Relaxed structures: Y4N3

Films of Y4N3 with (11-20) faces were cut to different thicknesses. Each has the bulk's composition, and bare surfaces. The in-plane lattice was held at the bulk's, and all atoms relaxed.

The (11-20) surface of Y4N3 (R-3m), 3.5 Å film, relaxed in r2SCAN:
14
Lattice="11.7065 0.0033 0 -1.0405 5.9498 0 0 0 14.729" pbc="T T F"
Y 3.918 1.707 6.432
Y 6.748 4.246 6.432
Y 10.024 1.419 6.54
Y 0.642 4.534 6.54
N 0 0 7.129
N 8.198 2.831 7.168
N 2.468 3.122 7.168
N 2.989 0.148 7.561
N -0.52 2.975 7.6
N 7.678 5.806 7.561
Y 1.162 1.559 8.189
Y 9.504 4.394 8.189
Y 7.268 1.271 8.297
Y 3.398 4.682 8.297

The (11-20) surface of Y4N3 (R-3m), 3.5 Å film, relaxed in PBEsol:
14
Lattice="11.5892 -0.0002 0 -1.0318 5.9 0 0 0 14.729" pbc="T T F"
Y 3.907 1.662 6.439
Y 6.651 4.238 6.439
Y 9.913 1.406 6.545
Y 0.645 4.493 6.545
N 0 0 7.125
N 8.103 2.82 7.144
N 2.454 3.079 7.144
N 2.97 0.129 7.585
N -0.516 2.95 7.604
N 7.587 5.77 7.585
Y 1.16 1.543 8.184
Y 9.397 4.356 8.184
Y 7.167 1.288 8.29
Y 3.391 4.612 8.29

The (11-20) surface of Y4N3 (R-3m), 5.2 Å film, relaxed in r2SCAN:
21
Lattice="11.7065 0.0033 0 -1.0405 5.9498 0 0 0 16.4581" pbc="T T F"
Y 7.226 2.795 6.364
Y 3.44 3.158 6.364
Y 10.157 0.923 6.499
Y 0.509 5.03 6.499
N 2.703 1.221 6.696
N -0.52 2.975 6.666
N 7.963 4.732 6.696
N 0 0 8.229
Y 4.064 0.403 8.229
N 8.586 1.696 8.229
Y 0.986 2.103 8.229
Y 9.68 3.85 8.229
N 2.08 4.257 8.229
Y 6.602 5.55 8.229
N 2.703 1.221 9.762
N -0.52 2.975 9.792
N 7.963 4.732 9.762
Y 10.157 0.923 9.959
Y 0.509 5.03 9.959
Y 7.226 2.795 10.094
Y 3.44 3.158 10.094

The (11-20) surface of Y4N3 (R-3m), 5.2 Å film, relaxed in PBEsol:
21
Lattice="11.5892 -0.0002 0 -1.0318 5.9 0 0 0 16.4581" pbc="T T F"
Y 7.172 2.694 6.418
Y 3.385 3.206 6.418
Y 10.069 0.88 6.53
Y 0.488 5.02 6.53
N 2.681 1.251 6.7
N -0.516 2.95 6.67
N 7.877 4.649 6.7
N 0 0 8.229
Y 4.029 0.459 8.229
N 8.495 1.64 8.229
Y 0.971 2.104 8.229
Y 9.586 3.795 8.229
N 2.063 4.26 8.229
Y 6.529 5.441 8.229
N 2.681 1.251 9.758
N -0.516 2.95 9.788
N 7.877 4.649 9.758
Y 10.069 0.88 9.928
Y 0.488 5.02 9.928
Y 7.172 2.694 10.04
Y 3.385 3.206 10.04

The (11-20) surface of Y4N3 (R-3m), 6.9 Å film, relaxed in r2SCAN:
28
Lattice="11.7065 0.0033 0 -1.0405 5.9498 0 0 0 18.1871" pbc="T T F"
Y 7.171 2.718 6.354
Y 3.495 3.235 6.354
Y 10.128 0.892 6.562
Y 0.538 5.061 6.562
N -0.52 2.975 6.808
N 2.694 1.301 6.854
N 7.973 4.652 6.854
N 0 0 7.998
N 8.484 1.665 7.994
N 2.182 4.288 7.994
Y 4.129 0.472 8.245
Y 1.02 2.124 8.17
Y 9.646 3.829 8.17
Y 6.537 5.481 8.245
Y 7.058 2.506 9.942
Y 3.608 3.447 9.942
Y 10.166 0.854 10.017
Y 0.5 5.099 10.017
N 2.702 1.313 10.193
N -0.52 2.975 10.189
N 7.964 4.64 10.193
N 8.493 1.677 11.333
N 2.173 4.276 11.333
N 0 0 11.379
Y 1.059 2.086 11.625
Y 9.607 3.867 11.625
Y 4.015 0.26 11.834
Y 6.651 5.693 11.834

The (11-20) surface of Y4N3 (R-3m), 6.9 Å film, relaxed in PBEsol:
28
Lattice="11.5892 -0.0002 0 -1.0318 5.9 0 0 0 18.1871" pbc="T T F"
Y 7.102 2.64 6.408
Y 3.456 3.26 6.408
Y 10.032 0.858 6.607
Y 0.525 5.042 6.607
N 2.673 1.317 6.834
N -0.516 2.95 6.789
N 7.884 4.583 6.834
N 0 0 8.036
N 8.392 1.61 8.03
N 2.165 4.29 8.03
Y 1.008 2.125 8.182
Y 9.55 3.775 8.182
Y 4.083 0.526 8.258
Y 6.474 5.374 8.258
Y 6.99 2.424 9.929
Y 3.568 3.476 9.929
Y 10.066 0.825 10.005
Y 0.492 5.075 10.005
N 2.681 1.34 10.157
N -0.516 2.95 10.151
N 7.876 4.56 10.157
N 0 0 11.398
N 8.4 1.633 11.353
N 2.157 4.267 11.353
Y 1.041 2.092 11.58
Y 9.516 3.808 11.58
Y 3.972 0.31 11.779
Y 6.586 5.59 11.779

The (11-20) surface of Y4N3 (R-3m), 8.6 Å film, relaxed in r2SCAN:
35
Lattice="11.7065 0.0033 0 -1.0405 5.9498 0 0 0 19.9162" pbc="T T F"
Y 7.232 2.67 6.315
Y 3.434 3.283 6.315
Y 10.162 0.87 6.566
Y 0.504 5.083 6.566
N 2.677 1.353 6.734
N -0.52 2.975 6.714
N 7.989 4.6 6.734
N 0 0 8.12
N 8.533 1.587 8.101
N 2.133 4.366 8.101
Y 4.095 0.579 8.199
Y 1.001 2.161 8.207
Y 9.665 3.792 8.207
Y 6.571 5.374 8.199
Y 10.172 0.797 9.958
N 2.731 1.409 9.958
Y 7.143 2.375 9.958
N -0.52 2.975 9.958
Y 3.523 3.578 9.958
N 7.935 4.544 9.958
Y 0.494 5.156 9.958
Y 4.095 0.579 11.717
Y 1.001 2.161 11.709
Y 9.665 3.792 11.709
Y 6.571 5.374 11.717
N 0 0 11.796
N 8.533 1.587 11.815
N 2.133 4.366 11.815
N 2.677 1.353 13.182
N -0.52 2.975 13.203
N 7.989 4.6 13.182
Y 10.162 0.87 13.35
Y 0.504 5.083 13.35
Y 7.232 2.67 13.602
Y 3.434 3.283 13.602

The (11-20) surface of Y4N3 (R-3m), 8.6 Å film, relaxed in PBEsol:
35
Lattice="11.5892 -0.0002 0 -1.0318 5.9 0 0 0 19.9162" pbc="T T F"
Y 7.165 2.601 6.396
Y 3.393 3.299 6.396
Y 10.069 0.842 6.616
Y 0.488 5.058 6.616
N 2.663 1.352 6.736
N -0.516 2.95 6.713
N 7.894 4.548 6.736
N 0 0 8.143
N 8.437 1.558 8.116
N 2.121 4.342 8.116
Y 4.05 0.594 8.219
Y 0.986 2.15 8.235
Y 9.571 3.75 8.235
Y 6.507 5.306 8.219
Y 10.068 0.778 9.958
N 2.712 1.415 9.958
Y 7.072 2.33 9.958
N -0.516 2.95 9.958
Y 3.485 3.57 9.958
N 7.846 4.484 9.958
Y 0.49 5.122 9.958
Y 4.05 0.594 11.698
Y 0.986 2.15 11.681
Y 9.571 3.75 11.681
Y 6.507 5.306 11.698
N 0 0 11.774
N 8.437 1.558 11.8
N 2.121 4.342 11.8
N 2.663 1.352 13.18
N -0.516 2.95 13.203
N 7.894 4.548 13.18
Y 10.069 0.842 13.301
Y 0.488 5.058 13.301
Y 7.165 2.601 13.52
Y 3.393 3.299 13.52
